Relaxed surfaces of La3Ir2Cu (Pnma)

Miller indices refer to the conventional cell with roughly a = 12.0 Å, b = 4.2 Å, c = 11.8 Å. A slab's termination, or an adsorbate's site, needn't be the most stable one. Unless it was free, the lattice is the bulk crystal's, which may come from another functional.

A (101) slab (8 Cu, 16 Ir and 24 La atoms), relaxed in RPBE:
48
Lattice="4.2464 0 0 0 17.017 0 0 0 32.4053" pbc="T T F"
La 1.062 5.577 7.991
La 3.185 1.395 8.607
La 1.062 9.19 9.337
Ir 3.185 6.924 9.442
Cu 3.185 4.254 9.675
Ir 3.185 15.703 9.662
Ir 1.062 2.703 10.122
La 1.062 13.065 10.149
Ir 3.185 10.979 10.597
La 1.062 16.697 11.191
La 1.062 5.725 11.545
Cu 1.062 10.504 12.048
Cu 3.185 14.581 11.958
La 3.185 2.565 12.353
La 3.185 8.483 12.915
Ir 1.062 14.204 13.449
La 3.185 12.106 13.55
Ir 3.185 5.439 13.671
Cu 1.062 3.973 14.102
Ir 1.062 9.63 14.587
Ir 1.062 1.344 14.734
La 3.185 16.168 14.672
La 1.062 6.697 15.632
La 3.185 2.948 16.011
La 1.062 13.511 16.395
La 3.185 9.762 16.773
La 1.062 0.291 17.733
Ir 3.185 15.115 17.671
Ir 3.185 6.829 17.818
Cu 3.185 12.486 18.304
Ir 1.062 11.02 18.735
La 1.062 4.352 18.855
Ir 3.185 2.255 18.956
La 1.062 7.976 19.491
La 1.062 13.894 20.052
Cu 1.062 1.878 20.447
Cu 3.185 5.955 20.357
La 3.185 10.734 20.86
La 3.185 16.779 21.214
Ir 1.062 5.48 21.808
La 3.185 3.394 22.256
Ir 3.185 13.756 22.284
Ir 1.062 0.756 22.743
Cu 1.062 12.205 22.73
Ir 1.062 9.535 22.964
La 3.185 7.268 23.068
La 1.062 15.064 23.798
La 3.185 10.882 24.414

A (101) slab with H added as an adsorbate (16 Cu, 1 H, 32 Ir and 48 La atoms), relaxed in RPBE with the first 48 atoms held:
97
Lattice="8.4927 0 0 0 17.017 0 0 0 32.4053" pbc="T T F"
La 1.062 5.577 6.741
La 5.308 5.577 6.741
La 3.185 1.395 7.357
La 7.431 1.395 7.357
La 1.062 9.19 8.087
La 5.308 9.19 8.087
Ir 3.185 6.924 8.192
Ir 7.431 6.924 8.192
Cu 3.185 4.254 8.425
Cu 7.431 4.254 8.425
Ir 3.185 15.703 8.412
Ir 7.431 15.703 8.412
Ir 1.062 2.703 8.872
Ir 5.308 2.703 8.872
La 1.062 13.065 8.899
La 5.308 13.065 8.899
Ir 3.185 10.979 9.347
Ir 7.431 10.979 9.347
La 1.062 16.697 9.941
La 5.308 16.697 9.941
La 1.062 5.725 10.295
La 5.308 5.725 10.295
Cu 3.185 14.581 10.708
Cu 7.431 14.581 10.708
Cu 1.062 10.504 10.798
Cu 5.308 10.504 10.798
La 3.185 2.565 11.103
La 7.431 2.565 11.103
La 3.185 8.483 11.665
La 7.431 8.483 11.665
Ir 1.062 14.204 12.199
Ir 5.308 14.204 12.199
La 3.185 12.106 12.3
La 7.431 12.106 12.3
Ir 3.185 5.439 12.421
Ir 7.431 5.439 12.421
Cu 1.062 3.973 12.852
Cu 5.308 3.973 12.852
Ir 1.062 9.63 13.337
Ir 5.308 9.63 13.337
La 3.185 16.168 13.422
La 7.431 16.168 13.422
Ir 1.062 1.344 13.484
Ir 5.308 1.344 13.484
La 1.062 6.697 14.382
La 5.308 6.697 14.382
La 3.185 2.948 14.761
La 7.431 2.948 14.761
La 1.062 13.499 15.143
La 5.308 13.504 15.144
La 3.184 9.768 15.532
La 7.432 9.768 15.532
Ir 3.19 15.121 16.413
Ir 7.426 15.121 16.413
La 1.062 0.273 16.456
La 5.308 0.282 16.471
Ir 3.181 6.831 16.582
Ir 7.435 6.831 16.582
Cu 3.183 12.498 17.066
Cu 7.433 12.498 17.066
Ir 1.062 11.027 17.492
Ir 5.308 11.031 17.496
La 1.062 4.412 17.589
La 5.308 4.396 17.598
Ir 3.204 2.272 17.674
Ir 7.412 2.272 17.674
La 1.062 8.003 18.256
La 5.308 7.99 18.258
La 1.062 13.936 18.802
La 5.308 13.918 18.802
Cu 1.062 1.877 19.076
Cu 3.183 5.964 19.126
Cu 7.433 5.964 19.126
Cu 5.308 1.933 19.191
La 3.19 10.759 19.621
La 7.426 10.759 19.621
La 3.207 16.82 19.949
La 7.409 16.82 19.949
Ir 1.062 5.513 20.574
Ir 5.308 5.518 20.56
La 3.119 3.38 21.04
La 7.497 3.38 21.04
Ir 3.175 13.806 21.047
Ir 7.441 13.806 21.047
Ir 5.308 0.791 21.472
Ir 1.062 1.002 21.456
Cu 1.062 12.214 21.471
Cu 5.308 12.24 21.493
Ir 1.062 9.542 21.73
Ir 5.308 9.574 21.743
La 3.201 7.286 21.826
La 7.415 7.286 21.826
La 5.308 15.085 22.55
La 1.062 15.058 22.553
H 1.062 0.638 23.084
La 3.178 10.906 23.172
La 7.438 10.906 23.172

A (101) slab with H added as an adsorbate (16 Cu, 1 H, 32 Ir and 48 La atoms), relaxed in RPBE with the first 48 atoms held:
97
Lattice="8.4927 0 0 0 17.017 0 0 0 32.4053" pbc="T T F"
La 1.062 5.577 6.741
La 5.308 5.577 6.741
La 3.185 1.395 7.357
La 7.431 1.395 7.357
La 1.062 9.19 8.087
La 5.308 9.19 8.087
Ir 3.185 6.924 8.192
Ir 7.431 6.924 8.192
Cu 3.185 4.254 8.425
Cu 7.431 4.254 8.425
Ir 3.185 15.703 8.412
Ir 7.431 15.703 8.412
Ir 1.062 2.703 8.872
Ir 5.308 2.703 8.872
La 1.062 13.065 8.899
La 5.308 13.065 8.899
Ir 3.185 10.979 9.347
Ir 7.431 10.979 9.347
La 1.062 16.697 9.941
La 5.308 16.697 9.941
La 1.062 5.725 10.295
La 5.308 5.725 10.295
Cu 3.185 14.581 10.708
Cu 7.431 14.581 10.708
Cu 1.062 10.504 10.798
Cu 5.308 10.504 10.798
La 3.185 2.565 11.103
La 7.431 2.565 11.103
La 3.185 8.483 11.665
La 7.431 8.483 11.665
Ir 1.062 14.204 12.199
Ir 5.308 14.204 12.199
La 3.185 12.106 12.3
La 7.431 12.106 12.3
Ir 3.185 5.439 12.421
Ir 7.431 5.439 12.421
Cu 1.062 3.973 12.852
Cu 5.308 3.973 12.852
Ir 1.062 9.63 13.337
Ir 5.308 9.63 13.337
La 3.185 16.168 13.422
La 7.431 16.168 13.422
Ir 1.062 1.344 13.484
Ir 5.308 1.344 13.484
La 1.062 6.697 14.382
La 5.308 6.697 14.382
La 3.185 2.948 14.761
La 7.431 2.948 14.761
La 1.062 13.523 15.15
La 5.308 13.515 15.145
La 3.191 9.764 15.526
La 7.425 9.764 15.526
Ir 3.186 15.12 16.416
Ir 7.43 15.12 16.416
La 1.062 0.297 16.497
La 5.308 0.293 16.491
Ir 3.189 6.827 16.556
Ir 7.426 6.827 16.556
Cu 3.179 12.485 17.06
Cu 7.437 12.485 17.06
Ir 1.062 10.995 17.527
Ir 5.308 11.023 17.476
La 1.062 4.346 17.618
La 5.308 4.341 17.611
Ir 3.182 2.253 17.715
Ir 7.434 2.253 17.715
La 1.062 7.96 18.189
La 5.308 7.988 18.239
La 1.062 13.873 18.823
La 5.308 13.919 18.78
Cu 3.195 5.966 19.106
Cu 7.421 5.966 19.106
Cu 1.062 1.889 19.233
Cu 5.308 1.866 19.212
La 3.194 10.741 19.622
La 7.422 10.741 19.622
La 3.171 16.775 19.979
La 7.445 16.775 19.979
Ir 1.062 5.497 20.527
Ir 5.308 5.45 20.572
La 3.204 3.411 21.007
La 7.412 3.411 21.007
Ir 3.173 13.731 21.013
Ir 7.443 13.731 21.013
Ir 1.062 0.725 21.514
Ir 5.308 0.728 21.507
Cu 1.062 12.081 21.474
Cu 5.308 12.214 21.457
Ir 5.308 9.528 21.692
La 3.184 7.311 21.815
La 7.432 7.311 21.815
Ir 1.062 9.481 22.311
La 1.062 14.996 22.544
La 5.308 15.068 22.54
La 3.206 10.959 23.219
La 7.41 10.959 23.219
H 1.062 8.234 23.438

A (101) slab with H added as an adsorbate (16 Cu, 1 H, 32 Ir and 48 La atoms), relaxed in RPBE with the first 48 atoms held:
97
Lattice="8.4927 0 0 0 17.017 0 0 0 32.4053" pbc="T T F"
La 1.062 5.577 6.741
La 5.308 5.577 6.741
La 3.185 1.395 7.357
La 7.431 1.395 7.357
La 1.062 9.19 8.087
La 5.308 9.19 8.087
Ir 3.185 6.924 8.192
Ir 7.431 6.924 8.192
Cu 3.185 4.254 8.425
Cu 7.431 4.254 8.425
Ir 3.185 15.703 8.412
Ir 7.431 15.703 8.412
Ir 1.062 2.703 8.872
Ir 5.308 2.703 8.872
La 1.062 13.065 8.899
La 5.308 13.065 8.899
Ir 3.185 10.979 9.347
Ir 7.431 10.979 9.347
La 1.062 16.697 9.941
La 5.308 16.697 9.941
La 1.062 5.725 10.295
La 5.308 5.725 10.295
Cu 3.185 14.581 10.708
Cu 7.431 14.581 10.708
Cu 1.062 10.504 10.798
Cu 5.308 10.504 10.798
La 3.185 2.565 11.103
La 7.431 2.565 11.103
La 3.185 8.483 11.665
La 7.431 8.483 11.665
Ir 1.062 14.204 12.199
Ir 5.308 14.204 12.199
La 3.185 12.106 12.3
La 7.431 12.106 12.3
Ir 3.185 5.439 12.421
Ir 7.431 5.439 12.421
Cu 1.062 3.973 12.852
Cu 5.308 3.973 12.852
Ir 1.062 9.63 13.337
Ir 5.308 9.63 13.337
La 3.185 16.168 13.422
La 7.431 16.168 13.422
Ir 1.062 1.344 13.484
Ir 5.308 1.344 13.484
La 1.062 6.697 14.382
La 5.308 6.697 14.382
La 3.185 2.948 14.761
La 7.431 2.948 14.761
La 1.061 13.514 15.141
La 5.307 13.517 15.143
La 3.198 9.768 15.531
La 7.422 9.766 15.532
Ir 3.184 15.124 16.417
Ir 7.428 15.123 16.417
La 1.058 0.301 16.485
La 5.305 0.295 16.474
Ir 3.183 6.819 16.587
Ir 7.445 6.813 16.591
Cu 3.194 12.491 17.053
Cu 7.42 12.492 17.053
Ir 1.062 11.036 17.479
Ir 5.307 10.997 17.492
La 1.064 4.381 17.565
La 5.31 4.379 17.615
Ir 3.166 2.275 17.698
Ir 7.433 2.275 17.706
La 1.064 7.989 18.215
La 5.311 7.942 18.264
La 1.061 13.898 18.792
La 5.302 13.914 18.795
Cu 1.051 1.914 19.196
Cu 5.294 1.879 19.159
Cu 3.089 5.939 19.161
Cu 7.53 5.934 19.167
La 3.183 10.739 19.608
La 7.421 10.744 19.609
La 3.171 16.797 19.949
La 7.431 16.788 19.943
Ir 5.316 5.499 20.506
Ir 1.082 5.458 20.883
La 3.188 3.397 21.029
La 7.383 3.37 21.034
Ir 3.183 13.791 21.027
Ir 7.424 13.785 21.03
Ir 1.053 0.77 21.481
Ir 5.306 0.802 21.467
Cu 1.061 12.242 21.472
Cu 5.301 12.248 21.473
Ir 1.035 9.59 21.744
La 3.135 7.302 21.817
La 7.416 7.317 21.82
Ir 5.282 9.595 21.765
H 0.697 4.991 22.441
La 1.058 15.096 22.543
La 5.307 15.1 22.543
La 3.184 10.941 23.173
La 7.417 10.952 23.171

A (101) slab with S added as an adsorbate (16 Cu, 32 Ir, 48 La and 1 S atoms), relaxed in RPBE with the first 48 atoms held:
97
Lattice="8.4927 0 0 0 17.017 0 0 0 32.4053" pbc="T T F"
La 1.062 5.577 6.741
La 5.308 5.577 6.741
La 3.185 1.395 7.357
La 7.431 1.395 7.357
La 1.062 9.19 8.087
La 5.308 9.19 8.087
Ir 3.185 6.924 8.192
Ir 7.431 6.924 8.192
Cu 3.185 4.254 8.425
Cu 7.431 4.254 8.425
Ir 3.185 15.703 8.412
Ir 7.431 15.703 8.412
Ir 1.062 2.703 8.872
Ir 5.308 2.703 8.872
La 1.062 13.065 8.899
La 5.308 13.065 8.899
Ir 3.185 10.979 9.347
Ir 7.431 10.979 9.347
La 1.062 16.697 9.941
La 5.308 16.697 9.941
La 1.062 5.725 10.295
La 5.308 5.725 10.295
Cu 3.185 14.581 10.708
Cu 7.431 14.581 10.708
Cu 1.062 10.504 10.798
Cu 5.308 10.504 10.798
La 3.185 2.565 11.103
La 7.431 2.565 11.103
La 3.185 8.483 11.665
La 7.431 8.483 11.665
Ir 1.062 14.204 12.199
Ir 5.308 14.204 12.199
La 3.185 12.106 12.3
La 7.431 12.106 12.3
Ir 3.185 5.439 12.421
Ir 7.431 5.439 12.421
Cu 1.062 3.973 12.852
Cu 5.308 3.973 12.852
Ir 1.062 9.63 13.337
Ir 5.308 9.63 13.337
La 3.185 16.168 13.422
La 7.431 16.168 13.422
Ir 1.062 1.344 13.484
Ir 5.308 1.344 13.484
La 1.062 6.697 14.382
La 5.308 6.697 14.382
La 3.185 2.948 14.761
La 7.431 2.948 14.761
La 1.062 13.51 15.13
La 5.308 13.515 15.14
La 3.18 9.76 15.526
La 7.436 9.76 15.526
Ir 3.18 15.119 16.41
Ir 7.436 15.119 16.41
La 1.062 0.303 16.496
La 5.308 0.297 16.504
Ir 3.183 6.822 16.559
Ir 7.434 6.822 16.559
Cu 3.185 12.49 17.047
Cu 7.431 12.49 17.047
Ir 1.062 11.018 17.488
Ir 5.308 11.021 17.451
La 5.308 4.325 17.619
La 1.062 4.351 17.613
Ir 3.191 2.251 17.72
Ir 7.426 2.251 17.72
La 1.062 7.974 18.223
La 5.308 7.964 18.242
La 1.062 13.912 18.753
La 5.308 13.92 18.786
Cu 3.192 5.958 19.104
Cu 7.424 5.959 19.104
Cu 1.062 1.901 19.216
Cu 5.308 1.867 19.243
La 3.235 10.719 19.59
La 7.382 10.719 19.59
La 3.149 16.8 20.043
La 7.468 16.801 20.043
Ir 1.062 5.51 20.524
Ir 5.308 5.497 20.574
La 3.169 3.426 21.02
La 7.448 3.426 21.02
Ir 3.218 13.719 20.989
Ir 7.399 13.72 20.988
Cu 1.062 12.167 21.209
Ir 5.308 0.723 21.538
Ir 1.064 0.835 21.53
Ir 5.308 9.472 21.543
Cu 5.31 12.144 21.527
Ir 1.062 9.563 21.678
La 3.236 7.348 21.793
La 7.381 7.347 21.793
La 5.309 15.047 22.538
La 1.063 14.816 22.632
La 3.005 11.064 23.219
La 7.613 11.063 23.22
S 1.063 12.602 24.603

A (101) slab with S added as an adsorbate (16 Cu, 32 Ir, 48 La and 1 S atoms), relaxed in RPBE with the first 48 atoms held:
97
Lattice="8.4927 0 0 0 17.017 0 0 0 32.4053" pbc="T T F"
La 1.062 5.577 6.741
La 5.308 5.577 6.741
La 3.185 1.395 7.357
La 7.431 1.395 7.357
La 1.062 9.19 8.087
La 5.308 9.19 8.087
Ir 3.185 6.924 8.192
Ir 7.431 6.924 8.192
Cu 3.185 4.254 8.425
Cu 7.431 4.254 8.425
Ir 3.185 15.703 8.412
Ir 7.431 15.703 8.412
Ir 1.062 2.703 8.872
Ir 5.308 2.703 8.872
La 1.062 13.065 8.899
La 5.308 13.065 8.899
Ir 3.185 10.979 9.347
Ir 7.431 10.979 9.347
La 1.062 16.697 9.941
La 5.308 16.697 9.941
La 1.062 5.725 10.295
La 5.308 5.725 10.295
Cu 3.185 14.581 10.708
Cu 7.431 14.581 10.708
Cu 1.062 10.504 10.798
Cu 5.308 10.504 10.798
La 3.185 2.565 11.103
La 7.431 2.565 11.103
La 3.185 8.483 11.665
La 7.431 8.483 11.665
Ir 1.062 14.204 12.199
Ir 5.308 14.204 12.199
La 3.185 12.106 12.3
La 7.431 12.106 12.3
Ir 3.185 5.439 12.421
Ir 7.431 5.439 12.421
Cu 1.062 3.973 12.852
Cu 5.308 3.973 12.852
Ir 1.062 9.63 13.337
Ir 5.308 9.63 13.337
La 3.185 16.168 13.422
La 7.431 16.168 13.422
Ir 1.062 1.344 13.484
Ir 5.308 1.344 13.484
La 1.062 6.697 14.382
La 5.308 6.697 14.382
La 3.185 2.948 14.761
La 7.431 2.948 14.761
La 1.064 13.516 15.136
La 5.305 13.516 15.136
La 3.185 9.763 15.525
La 7.431 9.755 15.532
Ir 3.185 15.132 16.406
Ir 7.431 15.121 16.397
La 1.049 0.302 16.502
La 5.32 0.302 16.502
Ir 3.185 6.811 16.558
Ir 7.431 6.818 16.564
Cu 3.185 12.492 17.044
Cu 7.431 12.489 17.04
Ir 1.059 11.004 17.467
Ir 5.311 11.004 17.467
La 1.066 4.329 17.629
La 5.303 4.329 17.629
Ir 3.185 2.244 17.746
Ir 7.431 2.249 17.721
La 1.068 7.961 18.227
La 5.301 7.961 18.227
La 1.056 13.916 18.772
La 5.314 13.916 18.772
Cu 7.431 5.949 19.105
Cu 3.185 5.966 19.121
Cu 1.037 1.871 19.246
Cu 5.332 1.871 19.246
La 3.185 10.74 19.588
La 7.431 10.726 19.579
La 3.185 16.792 19.957
La 7.431 16.772 20.133
Ir 1.065 5.494 20.561
Ir 5.305 5.494 20.561
Ir 3.185 13.691 20.85
La 3.185 3.415 21.03
La 7.431 3.437 21.025
Ir 7.431 13.703 21.031
Cu 1.034 12.181 21.377
Cu 5.336 12.181 21.377
Ir 1.127 0.748 21.545
Ir 5.242 0.748 21.545
Ir 0.993 9.556 21.708
Ir 5.377 9.556 21.708
La 7.431 7.315 21.798
La 3.185 7.373 21.808
La 1.189 14.969 22.652
La 5.181 14.969 22.652
La 7.431 10.874 23.166
La 3.185 11.229 23.213
S 3.185 13.767 24.438

A (101) slab with H added as an adsorbate (16 Cu, 1 H, 32 Ir and 48 La atoms), relaxed in r2SCAN with the first 48 atoms held:
97
Lattice="8.3622 0 0 0 16.7996 0 0 0 32.1927" pbc="T T F"
La 1.045 5.405 6.763
La 5.226 5.405 6.763
La 3.136 1.275 7.349
La 7.317 1.275 7.349
La 1.045 8.977 8.044
La 5.226 8.977 8.044
Ir 3.136 6.745 8.217
Ir 7.317 6.745 8.217
Cu 3.136 4.099 8.417
Cu 7.317 4.099 8.417
Ir 3.136 15.372 8.467
Ir 7.317 15.372 8.467
Ir 1.045 2.578 8.836
Ir 5.226 2.578 8.836
La 1.045 12.814 8.843
La 5.226 12.814 8.843
Ir 3.136 10.731 9.317
Ir 7.317 10.731 9.317
La 1.045 16.385 9.945
La 5.226 16.385 9.945
La 1.045 5.535 10.269
La 5.226 5.535 10.269
Cu 1.045 10.255 10.727
Cu 5.226 10.255 10.727
Cu 3.136 14.269 10.7
Cu 7.317 14.269 10.7
La 3.136 2.414 11.055
La 7.317 2.414 11.055
La 3.136 8.24 11.574
La 7.317 8.24 11.574
Ir 1.045 13.903 12.129
Ir 5.226 13.903 12.129
La 3.136 11.809 12.229
La 7.317 11.809 12.229
Ir 3.136 5.215 12.38
Ir 7.317 5.215 12.38
Cu 1.045 3.793 12.799
Cu 5.226 3.793 12.799
Ir 1.045 9.377 13.226
Ir 5.226 9.377 13.226
La 3.136 15.861 13.335
La 7.317 15.861 13.335
Ir 1.045 1.201 13.39
Ir 5.226 1.201 13.39
La 1.045 6.473 14.314
La 5.226 6.473 14.314
La 3.136 2.794 14.679
La 7.317 2.794 14.679
La 1.045 13.195 15.017
La 5.226 13.202 15.019
La 3.135 9.531 15.389
La 7.318 9.531 15.389
La 1.045 0.117 16.341
Ir 3.14 14.801 16.298
Ir 7.312 14.801 16.298
La 5.226 0.128 16.351
Ir 3.133 6.624 16.473
Ir 7.32 6.624 16.473
Cu 3.134 12.212 16.913
Cu 7.319 12.212 16.913
Ir 1.045 10.786 17.328
Ir 5.226 10.791 17.334
Ir 3.158 2.108 17.544
Ir 7.295 2.108 17.544
La 1.045 4.234 17.461
La 5.226 4.221 17.467
La 1.045 7.78 18.13
La 5.226 7.771 18.128
La 1.045 13.613 18.643
La 5.226 13.597 18.645
Cu 1.045 1.712 18.885
Cu 5.226 1.768 19.003
Cu 3.136 5.761 18.984
Cu 7.317 5.761 18.984
La 3.14 10.48 19.446
La 7.312 10.48 19.446
La 3.156 16.439 19.75
La 7.296 16.439 19.75
Ir 1.045 5.297 20.386
Ir 5.226 5.297 20.377
La 3.077 3.171 20.874
La 7.375 3.171 20.874
Ir 3.126 13.442 20.881
Ir 7.327 13.442 20.881
Ir 5.226 0.635 21.223
Ir 1.045 0.844 21.215
Cu 1.045 11.886 21.278
Cu 5.226 11.912 21.301
Ir 1.045 9.245 21.505
Ir 5.226 9.273 21.525
La 3.151 7.024 21.663
La 7.302 7.024 21.663
La 1.045 14.689 22.366
La 5.226 14.716 22.353
H 1.045 0.469 22.828
La 3.13 10.599 22.95
La 7.323 10.599 22.95

A (101) slab with H added as an adsorbate (16 Cu, 1 H, 32 Ir and 48 La atoms), relaxed in r2SCAN with the first 48 atoms held:
97
Lattice="8.3622 0 0 0 16.7996 0 0 0 32.1927" pbc="T T F"
La 1.045 5.405 6.763
La 5.226 5.405 6.763
La 3.136 1.275 7.349
La 7.317 1.275 7.349
La 1.045 8.977 8.044
La 5.226 8.977 8.044
Ir 3.136 6.745 8.217
Ir 7.317 6.745 8.217
Cu 3.136 4.099 8.417
Cu 7.317 4.099 8.417
Ir 3.136 15.372 8.467
Ir 7.317 15.372 8.467
Ir 1.045 2.578 8.836
Ir 5.226 2.578 8.836
La 1.045 12.814 8.843
La 5.226 12.814 8.843
Ir 3.136 10.731 9.317
Ir 7.317 10.731 9.317
La 1.045 16.385 9.945
La 5.226 16.385 9.945
La 1.045 5.535 10.269
La 5.226 5.535 10.269
Cu 1.045 10.255 10.727
Cu 5.226 10.255 10.727
Cu 3.136 14.269 10.7
Cu 7.317 14.269 10.7
La 3.136 2.414 11.055
La 7.317 2.414 11.055
La 3.136 8.24 11.574
La 7.317 8.24 11.574
Ir 1.045 13.903 12.129
Ir 5.226 13.903 12.129
La 3.136 11.809 12.229
La 7.317 11.809 12.229
Ir 3.136 5.215 12.38
Ir 7.317 5.215 12.38
Cu 1.045 3.793 12.799
Cu 5.226 3.793 12.799
Ir 1.045 9.377 13.226
Ir 5.226 9.377 13.226
La 3.136 15.861 13.335
La 7.317 15.861 13.335
Ir 1.045 1.201 13.39
Ir 5.226 1.201 13.39
La 1.045 6.473 14.314
La 5.226 6.473 14.314
La 3.136 2.794 14.679
La 7.317 2.794 14.679
La 1.045 13.22 15.026
La 5.226 13.21 15.02
La 3.141 9.527 15.385
La 7.312 9.527 15.385
Ir 3.136 14.802 16.301
Ir 7.317 14.802 16.301
La 1.045 0.146 16.372
La 5.226 0.14 16.365
Ir 3.141 6.615 16.452
Ir 7.312 6.615 16.452
Cu 3.128 12.199 16.908
Cu 7.325 12.199 16.908
Ir 5.226 10.784 17.31
Ir 1.045 10.752 17.371
La 1.045 4.187 17.481
La 5.226 4.181 17.471
Ir 3.132 2.096 17.576
Ir 7.321 2.096 17.576
La 1.045 7.74 18.063
La 5.226 7.776 18.119
La 5.226 13.61 18.615
La 1.045 13.567 18.662
Cu 1.045 1.741 19.025
Cu 5.226 1.717 19.001
Cu 3.149 5.762 18.97
Cu 7.303 5.762 18.97
La 3.141 10.471 19.455
La 7.312 10.471 19.455
La 3.123 16.414 19.766
La 7.33 16.414 19.766
Ir 1.045 5.293 20.346
Ir 5.226 5.237 20.399
Ir 3.127 13.411 20.847
Ir 7.326 13.411 20.847
La 3.156 3.198 20.857
La 7.296 3.198 20.857
Ir 5.226 0.615 21.24
Ir 1.045 0.613 21.253
Cu 1.045 11.814 21.288
Cu 5.226 11.924 21.265
Ir 5.226 9.258 21.462
La 3.149 7.061 21.645
La 7.304 7.061 21.645
Ir 1.045 9.241 22.071
La 5.226 14.749 22.341
La 1.045 14.686 22.351
La 3.156 10.691 22.998
La 7.297 10.691 22.998
H 1.045 7.99 23.178

A (101) slab with S added as an adsorbate (16 Cu, 32 Ir, 48 La and 1 S atoms), relaxed in r2SCAN with the first 48 atoms held:
97
Lattice="8.3622 0 0 0 16.7996 0 0 0 32.1927" pbc="T T F"
La 1.045 5.405 6.763
La 5.226 5.405 6.763
La 3.136 1.275 7.349
La 7.317 1.275 7.349
La 1.045 8.977 8.044
La 5.226 8.977 8.044
Ir 3.136 6.745 8.217
Ir 7.317 6.745 8.217
Cu 3.136 4.099 8.417
Cu 7.317 4.099 8.417
Ir 3.136 15.372 8.467
Ir 7.317 15.372 8.467
Ir 1.045 2.578 8.836
Ir 5.226 2.578 8.836
La 1.045 12.814 8.843
La 5.226 12.814 8.843
Ir 3.136 10.731 9.317
Ir 7.317 10.731 9.317
La 1.045 16.385 9.945
La 5.226 16.385 9.945
La 1.045 5.535 10.269
La 5.226 5.535 10.269
Cu 1.045 10.255 10.727
Cu 5.226 10.255 10.727
Cu 3.136 14.269 10.7
Cu 7.317 14.269 10.7
La 3.136 2.414 11.055
La 7.317 2.414 11.055
La 3.136 8.24 11.574
La 7.317 8.24 11.574
Ir 1.045 13.903 12.129
Ir 5.226 13.903 12.129
La 3.136 11.809 12.229
La 7.317 11.809 12.229
Ir 3.136 5.215 12.38
Ir 7.317 5.215 12.38
Cu 1.045 3.793 12.799
Cu 5.226 3.793 12.799
Ir 1.045 9.377 13.226
Ir 5.226 9.377 13.226
La 3.136 15.861 13.335
La 7.317 15.861 13.335
Ir 1.045 1.201 13.39
Ir 5.226 1.201 13.39
La 1.045 6.473 14.314
La 5.226 6.473 14.314
La 3.136 2.794 14.679
La 7.317 2.794 14.679
La 1.045 13.209 15.008
La 5.226 13.211 15.017
La 3.131 9.528 15.381
La 7.322 9.528 15.381
Ir 3.132 14.8 16.293
Ir 7.321 14.8 16.293
La 5.226 0.142 16.379
La 1.045 0.151 16.373
Ir 3.133 6.611 16.447
Ir 7.32 6.611 16.447
Cu 3.135 12.203 16.898
Cu 7.318 12.203 16.898
Ir 1.045 10.77 17.324
Ir 5.226 10.779 17.292
La 1.045 4.186 17.48
La 5.226 4.157 17.485
Ir 3.143 2.087 17.582
Ir 7.31 2.087 17.582
La 5.226 7.745 18.1
La 1.045 7.756 18.084
La 1.045 13.588 18.603
La 5.226 13.604 18.627
Cu 5.226 1.706 19.037
Cu 1.045 1.75 19.013
Cu 3.147 5.763 18.965
Cu 7.306 5.763 18.965
La 3.181 10.44 19.422
La 7.271 10.44 19.422
La 3.098 16.435 19.836
La 7.355 16.435 19.836
Ir 1.045 5.304 20.33
Ir 5.226 5.292 20.397
Ir 3.172 13.384 20.817
Ir 7.28 13.384 20.817
La 3.128 3.223 20.86
La 7.324 3.223 20.86
Cu 1.045 11.86 21.037
Ir 5.226 0.596 21.276
Ir 1.045 0.712 21.273
Ir 5.226 9.206 21.338
Cu 5.226 11.836 21.337
Ir 1.045 9.288 21.477
La 3.18 7.106 21.629
La 7.273 7.106 21.629
La 5.226 14.711 22.339
La 1.045 14.489 22.434
La 2.969 10.764 23.02
La 7.483 10.764 23.02
S 1.045 12.318 24.381

A (101) slab with S added as an adsorbate (16 Cu, 32 Ir, 48 La and 1 S atoms), relaxed in r2SCAN with the first 48 atoms held:
97
Lattice="8.3622 0 0 0 16.7996 0 0 0 32.1927" pbc="T T F"
La 1.045 5.405 6.763
La 5.226 5.405 6.763
La 3.136 1.275 7.349
La 7.317 1.275 7.349
La 1.045 8.977 8.044
La 5.226 8.977 8.044
Ir 3.136 6.745 8.217
Ir 7.317 6.745 8.217
Cu 3.136 4.099 8.417
Cu 7.317 4.099 8.417
Ir 3.136 15.372 8.467
Ir 7.317 15.372 8.467
Ir 1.045 2.578 8.836
Ir 5.226 2.578 8.836
La 1.045 12.814 8.843
La 5.226 12.814 8.843
Ir 3.136 10.731 9.317
Ir 7.317 10.731 9.317
La 1.045 16.385 9.945
La 5.226 16.385 9.945
La 1.045 5.535 10.269
La 5.226 5.535 10.269
Cu 1.045 10.255 10.727
Cu 5.226 10.255 10.727
Cu 3.136 14.269 10.7
Cu 7.317 14.269 10.7
La 3.136 2.414 11.055
La 7.317 2.414 11.055
La 3.136 8.24 11.574
La 7.317 8.24 11.574
Ir 1.045 13.903 12.129
Ir 5.226 13.903 12.129
La 3.136 11.809 12.229
La 7.317 11.809 12.229
Ir 3.136 5.215 12.38
Ir 7.317 5.215 12.38
Cu 1.045 3.793 12.799
Cu 5.226 3.793 12.799
Ir 1.045 9.377 13.226
Ir 5.226 9.377 13.226
La 3.136 15.861 13.335
La 7.317 15.861 13.335
Ir 1.045 1.201 13.39
Ir 5.226 1.201 13.39
La 1.045 6.473 14.314
La 5.226 6.473 14.314
La 3.136 2.794 14.679
La 7.317 2.794 14.679
La 1.045 13.209 15.007
La 5.226 13.235 15.003
La 3.151 9.524 15.376
La 7.302 9.524 15.376
Ir 3.137 14.815 16.308
Ir 7.315 14.815 16.308
La 1.045 0.144 16.365
La 5.226 0.144 16.374
Ir 3.15 6.607 16.487
Ir 7.303 6.607 16.487
Cu 3.166 12.221 16.86
Cu 7.287 12.221 16.86
Ir 1.045 10.857 17.186
Ir 5.226 10.752 17.285
La 1.045 4.173 17.497
La 5.226 4.164 17.49
Ir 3.134 2.076 17.586
Ir 7.319 2.076 17.586
La 5.226 7.737 18.127
La 1.045 7.799 18.144
La 1.045 13.572 18.608
La 5.226 13.554 18.64
Cu 1.045 1.699 19.023
Cu 5.226 1.696 19.025
Cu 3.133 5.735 18.985
Cu 7.319 5.735 18.985
La 3.109 10.463 19.388
La 7.344 10.463 19.388
La 3.133 16.365 19.75
La 7.32 16.365 19.75
Ir 5.226 5.18 20.34
Ir 1.045 5.262 20.383
La 3.136 3.147 20.848
La 7.317 3.147 20.848
Ir 3.142 13.352 20.843
Ir 7.311 13.352 20.843
Ir 1.045 9.085 21.04
Ir 1.045 0.538 21.236
Ir 5.226 0.548 21.251
Cu 1.045 11.821 21.259
Cu 5.226 11.847 21.294
Ir 5.226 9.237 21.575
La 3.074 6.976 21.748
La 7.379 6.976 21.748
La 1.045 14.627 22.322
La 5.226 14.707 22.337
La 3.077 10.454 22.949
La 7.376 10.454 22.949
S 1.045 8.399 23.597
